Relaxed structures from a DFT study of these cases:
- the Al-N pair (Al on Ir's site and interstitial N) in Ir (Fm-3m); 108-site supercell
- Al on Ir's site in Ir (Fm-3m); 108-site supercell
- interstitial N in Ir (Fm-3m); 108-site supercell

They can include metastable forms, forms that only their symmetry keeps from distorting, and reference structures, such as a clean host or a free molecule. Many lattices were held, and may come from another functional. Learned potentials proposed many of the starting structures, and made any amorphous part.

A supercell with N in place of Ir (107 Ir and 1 N atoms), relaxed in r2SCAN:
108
Lattice="0 -11.5579 0 -11.5579 0 0 0 0 -11.5579" pbc="T T T"
Ir 0 -11.552 -11.552
Ir -9.638 -9.632 -11.552
Ir -5.779 -9.632 -11.556
Ir -1.92 -9.632 -11.552
Ir 0 -7.712 -11.552
Ir 0 -3.853 -11.556
Ir -9.638 -11.552 -9.632
Ir -5.779 -11.556 -9.632
Ir -1.92 -11.552 -9.632
Ir -7.728 -9.632 -9.632
Ir -3.83 -9.632 -9.632
N 0 -9.632 -9.632
Ir -9.638 -7.712 -9.632
Ir -5.779 -7.707 -9.632
Ir -1.92 -7.712 -9.632
Ir -7.711 -5.785 -9.632
Ir -3.846 -5.785 -9.632
Ir 0 -5.801 -9.632
Ir -9.633 -3.853 -9.632
Ir -5.779 -3.853 -9.632
Ir -1.925 -3.853 -9.632
Ir -7.711 -1.92 -9.632
Ir -3.846 -1.92 -9.632
Ir 0 -1.904 -9.632
Ir 0 -11.552 -7.712
Ir -9.638 -9.632 -7.712
Ir -5.779 -9.632 -7.707
Ir -1.92 -9.632 -7.712
Ir -7.706 -7.706 -7.706
Ir -3.852 -7.706 -7.706
Ir 0 -7.712 -7.712
Ir -9.632 -5.78 -7.706
Ir -5.779 -5.778 -7.705
Ir -1.926 -5.78 -7.706
Ir -7.704 -3.853 -7.705
Ir -3.854 -3.853 -7.705
Ir 0 -3.853 -7.707
Ir -9.632 -1.926 -7.706
Ir -5.779 -1.927 -7.705
Ir -1.926 -1.926 -7.706
Ir -7.706 0 -7.706
Ir -3.852 0 -7.706
Ir -7.711 -9.632 -5.785
Ir -3.846 -9.632 -5.785
Ir 0 -9.632 -5.801
Ir -9.632 -7.706 -5.78
Ir -5.779 -7.705 -5.778
Ir -1.926 -7.706 -5.78
Ir -7.704 -5.778 -5.778
Ir -3.853 -5.778 -5.778
Ir 0 -5.785 -5.785
Ir -9.631 -3.853 -5.778
Ir -5.779 -3.853 -5.778
Ir -1.927 -3.853 -5.778
Ir -7.704 -1.927 -5.778
Ir -3.853 -1.927 -5.778
Ir 0 -1.92 -5.785
Ir -9.632 0 -5.78
Ir -5.779 0 -5.778
Ir -1.926 0 -5.78
Ir 0 -11.556 -3.853
Ir -9.633 -9.632 -3.853
Ir -5.779 -9.632 -3.853
Ir -1.925 -9.632 -3.853
Ir -7.704 -7.705 -3.853
Ir -3.854 -7.705 -3.853
Ir 0 -7.707 -3.853
Ir -9.631 -5.778 -3.853
Ir -5.779 -5.778 -3.853
Ir -1.927 -5.778 -3.853
Ir -7.705 -3.853 -3.853
Ir -3.853 -3.853 -3.853
Ir 0 -3.853 -3.853
Ir -9.631 -1.927 -3.853
Ir -5.779 -1.927 -3.853
Ir -1.927 -1.927 -3.853
Ir -7.704 0 -3.853
Ir -3.854 0 -3.853
Ir -7.711 -9.632 -1.92
Ir -3.846 -9.632 -1.92
Ir 0 -9.632 -1.904
Ir -9.632 -7.706 -1.926
Ir -5.779 -7.705 -1.927
Ir -1.926 -7.706 -1.926
Ir -7.704 -5.778 -1.927
Ir -3.853 -5.778 -1.927
Ir 0 -5.785 -1.92
Ir -9.631 -3.853 -1.927
Ir -5.779 -3.853 -1.927
Ir -1.927 -3.853 -1.927
Ir -7.704 -1.927 -1.927
Ir -3.853 -1.927 -1.927
Ir 0 -1.92 -1.92
Ir -9.632 0 -1.926
Ir -5.779 0 -1.927
Ir -1.926 0 -1.926
Ir -7.706 -7.706 0
Ir -3.852 -7.706 0
Ir -9.632 -5.78 0
Ir -5.779 -5.778 0
Ir -1.926 -5.78 0
Ir -7.704 -3.853 0
Ir -3.854 -3.853 0
Ir -9.632 -1.926 0
Ir -5.779 -1.927 0
Ir -1.926 -1.926 0
Ir -7.706 0 0
Ir -3.852 0 0

A supercell with N in place of Ir (107 Ir and 1 N atoms), relaxed in r2SCAN:
108
Lattice="0 -11.5579 0 -11.5579 0 0 0 0 -11.5579" pbc="T T T"
Ir 0 -11.532 -11.53
Ir 0 -7.723 -11.537
Ir -7.713 -0.002 -11.548
Ir -3.845 -0.002 -11.548
Ir -5.779 -11.556 -9.632
Ir -9.659 -11.532 -9.632
Ir -1.899 -11.532 -9.632
N 0 -10.602 -9.632
Ir -7.725 -9.617 -9.632
Ir -3.833 -9.617 -9.632
Ir -9.653 -7.723 -9.632
Ir -5.779 -7.709 -9.632
Ir -1.905 -7.723 -9.632
Ir -7.703 -5.781 -9.632
Ir -3.855 -5.781 -9.632
Ir 0 -5.808 -9.632
Ir -9.63 -3.858 -9.632
Ir -5.779 -3.865 -9.632
Ir -1.928 -3.858 -9.632
Ir 0 -1.972 -9.632
Ir -7.701 -1.931 -9.632
Ir -3.857 -1.931 -9.632
Ir 0 -11.532 -7.733
Ir -9.616 -9.604 -7.689
Ir -5.779 -9.63 -7.705
Ir -1.942 -9.604 -7.689
Ir -7.706 -7.702 -7.705
Ir -3.852 -7.702 -7.705
Ir 0 -7.723 -7.727
Ir -9.631 -5.784 -7.704
Ir -5.779 -5.776 -7.699
Ir -1.927 -5.784 -7.704
Ir -7.705 -3.853 -7.705
Ir -3.853 -3.853 -7.705
Ir 0 -3.858 -7.703
Ir -9.625 -1.941 -7.698
Ir -5.779 -1.926 -7.705
Ir -1.933 -1.941 -7.698
Ir -7.713 -0.002 -7.716
Ir -3.845 -0.002 -7.716
Ir -7.703 -9.636 -5.777
Ir -3.855 -9.636 -5.777
Ir 0 -9.617 -5.799
Ir -9.631 -7.702 -5.78
Ir -5.779 -7.703 -5.775
Ir -1.927 -7.702 -5.78
Ir -7.705 -5.78 -5.778
Ir -3.853 -5.78 -5.778
Ir 0 -5.781 -5.777
Ir -9.631 -3.853 -5.779
Ir -1.927 -3.853 -5.779
Ir -5.779 -3.85 -5.779
Ir -7.704 -1.924 -5.778
Ir -3.854 -1.924 -5.778
Ir 0 -1.931 -5.775
Ir -9.642 -0.002 -5.786
Ir -5.779 -0.001 -5.784
Ir -1.916 -0.002 -5.786
Ir 0 -11.556 -3.853
Ir -9.631 -9.63 -3.853
Ir -5.779 -9.633 -3.853
Ir -1.927 -9.63 -3.853
Ir -7.701 -7.703 -3.853
Ir -3.857 -7.703 -3.853
Ir 0 -7.709 -3.853
Ir -9.626 -5.776 -3.853
Ir -5.779 -5.777 -3.853
Ir -1.932 -5.776 -3.853
Ir 0 -3.865 -3.853
Ir -7.705 -3.85 -3.853
Ir -3.852 -3.85 -3.853
Ir -9.631 -1.926 -3.853
Ir -5.779 -1.927 -3.853
Ir -1.927 -1.926 -3.853
Ir -7.71 -0.001 -3.853
Ir -3.848 -0.001 -3.853
Ir -7.703 -9.636 -1.929
Ir -3.855 -9.636 -1.929
Ir 0 -9.617 -1.907
Ir -9.631 -7.702 -1.926
Ir -5.779 -7.703 -1.931
Ir -1.927 -7.702 -1.926
Ir -7.705 -5.78 -1.927
Ir -3.853 -5.78 -1.927
Ir 0 -5.781 -1.928
Ir -9.631 -3.853 -1.926
Ir -1.927 -3.853 -1.926
Ir -5.779 -3.85 -1.926
Ir -7.704 -1.924 -1.927
Ir -3.854 -1.924 -1.927
Ir 0 -1.931 -1.93
Ir -9.642 -0.002 -1.919
Ir -5.779 -0.001 -1.922
Ir -1.916 -0.002 -1.919
Ir -9.616 -9.604 -0.016
Ir -5.779 -9.63 0
Ir -1.942 -9.604 -0.016
Ir -7.706 -7.702 -0.001
Ir -3.852 -7.702 -0.001
Ir -9.631 -5.784 -0.001
Ir -5.779 -5.776 -0.006
Ir -1.927 -5.784 -0.001
Ir -7.705 -3.853 -0.001
Ir -3.853 -3.853 -0.001
Ir 0 -3.858 -0.002
Ir -9.625 -1.941 -0.007
Ir -5.779 -1.926 0
Ir -1.933 -1.941 -0.007

A supercell with interstitial N (108 Ir and 1 N atoms), relaxed in r2SCAN:
109
Lattice="0 -11.5579 0 -11.5579 0 0 0 0 -11.5579" pbc="T T T"
Ir -3.853 -7.705 -11.553
Ir -9.632 -1.926 -11.553
Ir -7.681 -9.656 -9.656
Ir -0.025 -9.656 -9.656
Ir -9.632 -7.705 -9.748
Ir -7.681 -5.754 -9.656
Ir -0.025 -5.754 -9.656
Ir -3.853 -9.64 -9.64
Ir -5.766 -7.705 -9.639
Ir -1.939 -7.705 -9.639
Ir -3.853 -5.771 -9.64
Ir -9.632 -3.84 -9.639
Ir -5.773 -3.847 -9.632
Ir -1.932 -3.847 -9.632
Ir -7.697 -1.926 -9.64
Ir -3.853 -1.926 -9.627
Ir -0.008 -1.926 -9.64
Ir -9.632 -0.013 -9.639
Ir -5.773 -0.006 -9.632
Ir -1.932 -0.006 -9.632
Ir -3.853 -11.553 -7.705
Ir -9.632 -9.748 -7.705
Ir -5.766 -9.639 -7.705
Ir -1.939 -9.639 -7.705
N -9.632 -7.705 -7.705
Ir -7.588 -7.705 -7.705
Ir -3.853 -7.705 -7.705
Ir -0.117 -7.705 -7.705
Ir -5.766 -5.771 -7.705
Ir -1.939 -5.771 -7.705
Ir -9.632 -5.662 -7.705
Ir -3.853 -3.857 -7.705
Ir -7.698 -3.84 -7.705
Ir -0.008 -3.84 -7.705
Ir -9.632 -1.926 -7.705
Ir -5.783 -1.926 -7.705
Ir -1.922 -1.926 -7.705
Ir -7.698 -0.013 -7.705
Ir -0.008 -0.013 -7.705
Ir -7.681 -9.656 -5.754
Ir -0.025 -9.656 -5.754
Ir -3.853 -9.64 -5.771
Ir -5.766 -7.705 -5.771
Ir -1.939 -7.705 -5.771
Ir -7.681 -5.754 -5.754
Ir -3.853 -5.771 -5.771
Ir -0.025 -5.754 -5.754
Ir -9.632 -3.84 -5.771
Ir -5.773 -3.847 -5.779
Ir -1.932 -3.847 -5.779
Ir -7.697 -1.926 -5.771
Ir -3.853 -1.926 -5.784
Ir -0.008 -1.926 -5.771
Ir -9.632 -0.013 -5.771
Ir -5.773 -0.006 -5.779
Ir -1.932 -0.006 -5.779
Ir -9.632 -7.705 -5.662
Ir -3.853 -7.705 -3.857
Ir -9.632 -1.926 -3.857
Ir -9.632 -9.639 -3.84
Ir -5.773 -9.632 -3.847
Ir -1.932 -9.632 -3.847
Ir -7.698 -7.705 -3.84
Ir -0.008 -7.705 -3.84
Ir -9.632 -5.771 -3.84
Ir -5.773 -5.779 -3.847
Ir -1.932 -5.779 -3.847
Ir -7.705 -3.847 -3.847
Ir -3.853 -3.85 -3.85
Ir 0 -3.847 -3.847
Ir -5.776 -1.926 -3.85
Ir -1.929 -1.926 -3.85
Ir -7.705 -0.006 -3.847
Ir -3.853 -0.003 -3.85
Ir 0 -0.006 -3.847
Ir -9.632 -11.553 -1.926
Ir -7.697 -9.64 -1.926
Ir -3.853 -9.627 -1.926
Ir -0.008 -9.64 -1.926
Ir -9.632 -7.705 -1.926
Ir -5.783 -7.705 -1.926
Ir -1.922 -7.705 -1.926
Ir -7.697 -5.771 -1.926
Ir -3.853 -5.784 -1.926
Ir -0.008 -5.771 -1.926
Ir -9.632 -3.857 -1.926
Ir -5.776 -3.85 -1.926
Ir -1.929 -3.85 -1.926
Ir -11.553 -1.926 -1.926
Ir -7.71 -1.926 -1.926
Ir -3.853 -1.926 -1.926
Ir -5.776 -0.003 -1.926
Ir -1.929 -0.003 -1.926
Ir -9.632 -9.639 -0.013
Ir -5.773 -9.632 -0.006
Ir -1.932 -9.632 -0.006
Ir -7.698 -7.705 -0.013
Ir -0.008 -7.705 -0.013
Ir -9.632 -5.771 -0.013
Ir -5.773 -5.779 -0.006
Ir -1.932 -5.779 -0.006
Ir -7.705 -3.847 -0.006
Ir -3.853 -3.85 -0.003
Ir 0 -3.847 -0.006
Ir -5.776 -1.926 -0.003
Ir -1.929 -1.926 -0.003
Ir -7.705 -0.006 -0.006
Ir -3.853 -0.003 -0.003
Ir 0 -0.006 -0.006

A supercell with Al in place of Ir and interstitial N (1 Al, 107 Ir and 1 N atoms), relaxed in r2SCAN:
109
Lattice="0 -11.5579 0 -11.5579 0 0 0 0 -11.5579" pbc="T T T"
Al -0.189 -9.82 -9.82
Ir -9.53 -7.604 -9.755
Ir -7.701 -9.641 -9.641
Ir -3.849 -9.631 -9.631
Ir -5.776 -7.707 -9.633
Ir -1.941 -7.705 -9.634
Ir -7.677 -5.751 -9.632
Ir -3.866 -5.764 -9.634
Ir -0.009 -5.774 -9.641
Ir -9.634 -3.849 -9.633
Ir -5.766 -3.84 -9.632
Ir -1.932 -3.85 -9.633
Ir -7.691 -1.94 -9.634
Ir -3.866 -1.94 -9.632
Ir 0.001 -1.923 -9.631
Ir -9.632 -0.015 -9.634
Ir -5.776 -0.006 -9.633
Ir -1.953 -0.027 -9.629
N -10.711 -8.785 -8.785
Ir -5.776 -9.633 -7.707
Ir -1.941 -9.634 -7.705
Ir -7.696 -7.701 -7.701
Ir -3.856 -7.704 -7.704
Ir -9.627 -5.77 -7.701
Ir -5.782 -5.778 -7.707
Ir -1.95 -5.759 -7.704
Ir -7.704 -3.855 -7.707
Ir -3.857 -3.851 -7.7
Ir -0.002 -3.849 -7.707
Ir -9.631 -1.93 -7.704
Ir -5.778 -1.931 -7.7
Ir -1.93 -1.928 -7.702
Ir -7.685 -0.024 -7.704
Ir -3.854 -0.004 -7.702
Ir -0.003 -0.015 -7.705
Ir -9.53 -9.755 -7.604
Ir -0.124 -7.604 -7.604
Ir -7.677 -9.632 -5.751
Ir -3.866 -9.634 -5.764
Ir -0.009 -9.641 -5.774
Ir -9.627 -7.701 -5.77
Ir -5.782 -7.707 -5.778
Ir -1.95 -7.704 -5.759
Ir -7.704 -5.778 -5.778
Ir -3.861 -5.777 -5.777
Ir -0.001 -5.751 -5.751
Ir -9.634 -3.855 -5.778
Ir -5.78 -3.854 -5.779
Ir -1.932 -3.848 -5.774
Ir -7.703 -1.935 -5.777
Ir -3.854 -1.927 -5.782
Ir -0.002 -1.94 -5.764
Ir -9.63 -0.024 -5.759
Ir -5.775 -0.006 -5.774
Ir -1.927 0 -5.78
Ir -7.704 -7.707 -3.855
Ir -3.857 -7.7 -3.851
Ir -9.634 -5.778 -3.855
Ir -5.78 -5.779 -3.854
Ir -7.705 -3.854 -3.854
Ir -3.856 -3.851 -3.851
Ir -9.626 -1.931 -3.851
Ir -5.778 -1.93 -3.851
Ir -1.931 -1.929 -3.852
Ir -3.855 -0.005 -3.852
Ir -9.634 -9.633 -3.849
Ir -5.766 -9.632 -3.84
Ir -1.932 -9.633 -3.85
Ir -0.002 -7.707 -3.849
Ir -1.932 -5.774 -3.848
Ir -0.001 -3.84 -3.84
Ir -7.701 -0.006 -3.848
Ir -0.002 -0.006 -3.85
Ir -7.691 -9.634 -1.94
Ir -3.866 -9.632 -1.94
Ir 0.001 -9.631 -1.923
Ir -9.631 -7.704 -1.93
Ir -5.778 -7.7 -1.931
Ir -1.93 -7.702 -1.928
Ir -7.703 -5.777 -1.935
Ir -3.854 -5.782 -1.927
Ir -0.002 -5.764 -1.94
Ir -9.626 -3.851 -1.931
Ir -5.778 -3.851 -1.93
Ir -1.931 -3.852 -1.929
Ir -7.708 -1.927 -1.927
Ir -3.853 -1.926 -1.926
Ir 0 -1.94 -1.94
Ir -9.628 -0.004 -1.928
Ir -5.778 -0.005 -1.929
Ir -1.929 -0.003 -1.93
Ir -9.632 -9.634 -0.015
Ir -5.776 -9.633 -0.006
Ir -1.953 -9.629 -0.027
Ir -7.685 -7.704 -0.024
Ir -3.854 -7.702 -0.004
Ir -0.003 -7.705 -0.015
Ir -9.63 -5.759 -0.024
Ir -5.775 -5.774 -0.006
Ir -1.927 -5.78 0
Ir -3.855 -3.852 -0.005
Ir -7.701 -3.848 -0.006
Ir -0.002 -3.85 -0.006
Ir -9.628 -1.928 -0.004
Ir -5.778 -1.929 -0.005
Ir -1.929 -1.93 -0.003
Ir -11.555 -0.027 -0.027
Ir -7.707 0 0
Ir -3.856 -0.003 -0.003

A supercell with Al in place of Ir and interstitial N (1 Al, 107 Ir and 1 N atoms), relaxed in r2SCAN:
109
Lattice="0 -11.5579 0 -11.5579 0 0 0 0 -11.5579" pbc="T T T"
Ir -1.92 -9.632 -11.554
Ir 0 -7.711 -11.552
Ir -7.564 -9.488 -9.775
Ir -9.779 -0.126 -9.757
Ir -1.928 -11.55 -9.635
Ir -3.842 -9.631 -9.632
Al -0.029 -9.619 -9.644
Ir -9.641 -7.699 -9.635
Ir -5.743 -7.669 -9.632
Ir -1.92 -7.709 -9.631
Ir -7.697 -5.767 -9.632
Ir -3.855 -5.762 -9.636
Ir -0.005 -5.785 -9.633
Ir -9.634 -3.858 -9.632
Ir -5.771 -3.858 -9.632
Ir -1.933 -3.861 -9.636
Ir -0.035 -1.951 -9.631
Ir -7.691 -1.949 -9.634
Ir -3.858 -1.942 -9.633
Ir -5.765 -0.004 -9.636
N -8.652 -10.591 -8.672
Ir -5.765 -9.628 -7.701
Ir -1.928 -9.629 -7.713
Ir -7.707 -7.696 -7.701
Ir -3.848 -7.699 -7.706
Ir -0.035 -7.675 -7.707
Ir -9.632 -5.777 -7.703
Ir -5.774 -5.778 -7.703
Ir -1.932 -5.776 -7.704
Ir -7.705 -3.857 -7.702
Ir -3.845 -3.859 -7.701
Ir -0.005 -3.856 -7.707
Ir -5.746 -1.961 -7.701
Ir -9.637 -1.936 -7.702
Ir -1.93 -1.931 -7.705
Ir -3.844 -0.003 -7.703
Ir -0.018 0.001 -7.706
Ir -9.779 -9.506 -7.579
Ir -7.567 -0.14 -7.565
Ir -7.691 -9.629 -5.756
Ir -3.858 -9.63 -5.763
Ir -0.035 -9.632 -5.754
Ir -9.635 -7.677 -5.752
Ir -5.778 -7.703 -5.778
Ir -1.936 -7.7 -5.776
Ir -7.706 -5.777 -5.775
Ir -3.851 -5.779 -5.781
Ir -0.006 -5.761 -5.766
Ir -9.629 -3.856 -5.774
Ir -5.773 -3.861 -5.774
Ir -1.929 -3.853 -5.779
Ir -3.842 -1.93 -5.775
Ir -0.001 -1.935 -5.77
Ir -9.637 -0.004 -5.769
Ir -1.93 0 -5.775
Ir -7.706 -1.962 -5.743
Ir -5.746 -0.005 -5.745
Ir -7.706 -7.698 -3.851
Ir -3.852 -7.701 -3.851
Ir -5.779 -5.777 -3.852
Ir -1.931 -5.775 -3.851
Ir -3.85 -3.854 -3.851
Ir 0.001 -3.853 -3.852
Ir -1.929 -1.926 -3.852
Ir -0.005 -11.557 -3.849
Ir -9.634 -9.631 -3.848
Ir -5.771 -9.631 -3.848
Ir -1.933 -9.628 -3.844
Ir -0.004 -7.699 -3.844
Ir -9.631 -5.773 -3.849
Ir -7.702 -3.859 -3.846
Ir -9.629 -1.931 -3.849
Ir -5.773 -1.931 -3.844
Ir -7.705 -0.003 -3.848
Ir -3.845 -0.005 -3.846
Ir -7.697 -9.631 -1.938
Ir -3.855 -9.628 -1.943
Ir -0.005 -9.63 -1.921
Ir -9.632 -7.698 -1.927
Ir -5.776 -7.696 -1.935
Ir -1.928 -7.704 -1.925
Ir -7.704 -5.772 -1.934
Ir -3.847 -5.777 -1.928
Ir -0.001 -5.77 -1.936
Ir -9.631 -3.857 -1.932
Ir -5.779 -3.854 -1.928
Ir -1.931 -3.854 -1.93
Ir -7.706 -1.93 -1.928
Ir -3.851 -1.925 -1.927
Ir -0.006 -1.939 -1.944
Ir -9.632 -0.003 -1.928
Ir -5.774 -0.003 -1.928
Ir -1.932 -0.001 -1.93
Ir -0.035 -11.557 -0.03
Ir -9.641 -9.628 -0.006
Ir -5.743 -9.631 -0.036
Ir -7.71 -7.669 -0.036
Ir -3.841 -7.7 -0.005
Ir -9.632 -5.778 -0.007
Ir -5.776 -5.77 -0.009
Ir -1.928 -5.78 -0.001
Ir -7.706 -3.854 -0.007
Ir -3.852 -3.854 -0.005
Ir -0.004 -3.861 -0.006
Ir -9.635 -1.953 -0.028
Ir -5.778 -1.927 -0.003
Ir -1.936 -1.929 -0.006
Ir -7.707 -0.004 -0.009
Ir -3.848 0 -0.006

A supercell with Al in place of Ir and interstitial N (1 Al, 107 Ir and 1 N atoms), relaxed in r2SCAN:
109
Lattice="0 -11.5579 0 -11.5579 0 0 0 0 -11.5579" pbc="T T T"
Ir -11.542 -11.549 -11.557
Ir -5.814 -9.599 -11.555
Ir -1.917 -9.616 -11.557
Ir -11.525 -3.888 -11.555
N -2.856 -0.93 -10.585
Ir -9.632 -11.55 -9.631
Ir -5.792 -11.552 -9.627
Al -11.502 -9.576 -9.642
Ir -7.717 -9.626 -9.63
Ir -3.84 -9.622 -9.628
Ir -9.641 -7.714 -9.631
Ir -5.787 -7.702 -9.632
Ir -1.919 -7.706 -9.631
Ir -11.552 -5.791 -9.63
Ir -7.711 -5.785 -9.629
Ir -3.864 -5.774 -9.631
Ir -9.629 -3.861 -9.632
Ir -5.814 -3.888 -9.635
Ir -1.921 -3.866 -9.627
Ir -11.548 -1.913 -9.628
Ir -7.7 -1.938 -9.631
Ir -1.742 -11.374 -9.482
Ir -3.974 -2.048 -9.499
Ir -3.856 -11.557 -7.689
Ir -9.637 -9.632 -7.708
Ir -5.779 -9.63 -7.706
Ir -1.932 -9.585 -7.661
Ir -7.71 -7.707 -7.704
Ir -3.852 -7.701 -7.7
Ir -0.001 -7.71 -7.708
Ir -9.633 -5.784 -7.704
Ir -5.784 -5.787 -7.7
Ir -1.927 -5.783 -7.702
Ir -11.556 -3.853 -7.706
Ir -7.713 -3.858 -7.7
Ir -3.856 -3.883 -7.675
Ir -9.627 -1.926 -7.7
Ir -5.809 -1.93 -7.675
Ir -1.925 -1.929 -7.689
Ir -11.511 -0.005 -7.661
Ir -7.709 -0.001 -7.702
Ir -9.62 -11.556 -5.771
Ir -11.554 -9.627 -5.772
Ir -7.698 -9.632 -5.771
Ir -3.859 -9.626 -5.771
Ir -9.63 -7.704 -5.778
Ir -5.78 -7.702 -5.779
Ir -1.924 -7.694 -5.771
Ir -7.71 -5.784 -5.78
Ir -3.854 -5.783 -5.775
Ir 0 -5.772 -5.771
Ir -9.628 -3.854 -5.779
Ir -5.784 -3.858 -5.771
Ir -1.928 -3.856 -5.778
Ir -11.552 -1.932 -5.771
Ir -7.71 -1.928 -5.775
Ir -3.855 -1.928 -5.777
Ir -5.782 -0.002 -5.778
Ir -1.927 -0.001 -5.775
Ir -9.629 -9.632 -3.853
Ir -5.786 -9.626 -3.863
Ir -1.926 -9.626 -3.854
Ir -7.708 -7.7 -3.857
Ir -3.858 -7.694 -3.859
Ir 0 -7.703 -3.853
Ir -9.626 -5.781 -3.857
Ir -5.78 -5.779 -3.854
Ir -1.927 -5.783 -3.86
Ir -11.553 -3.86 -3.863
Ir -7.706 -3.853 -3.854
Ir -3.854 -3.858 -3.855
Ir -9.621 -1.931 -3.859
Ir -5.785 -1.927 -3.855
Ir -1.927 -1.927 -3.858
Ir -11.552 0 -3.854
Ir -7.709 -0.001 -3.86
Ir -3.854 -0.001 -3.858
Ir -3.863 -9.6 -1.968
Ir -1.928 -3.883 -1.96
Ir -11.526 -1.937 -1.968
Ir -5.809 -0.002 -1.96
Ir -1.923 -11.555 -1.938
Ir -7.704 -9.628 -1.939
Ir 0.001 -9.631 -1.92
Ir -9.63 -7.704 -1.923
Ir -5.784 -7.694 -1.932
Ir -1.928 -7.703 -1.93
Ir -11.554 -5.778 -1.939
Ir -7.708 -5.782 -1.925
Ir -3.851 -5.782 -1.93
Ir -9.62 -3.858 -1.932
Ir -5.78 -3.854 -1.927
Ir -7.709 -1.924 -1.93
Ir -3.854 -1.928 -1.937
Ir -9.629 -0.002 -1.93
Ir -3.984 -11.418 -0.135
Ir -1.786 -2.058 -0.135
Ir -9.634 -9.631 0
Ir -7.714 -7.7 -0.004
Ir -3.853 -7.702 -0.002
Ir 0 -7.707 0
Ir -9.627 -5.788 -0.004
Ir -5.785 -5.781 -0.003
Ir -1.928 -5.786 -0.001
Ir -7.707 -3.858 -0.003
Ir -3.858 -3.863 -0.006
Ir -9.629 -1.927 -0.002
Ir -5.79 -1.931 -0.006
Ir -7.712 -0.001 -0.001
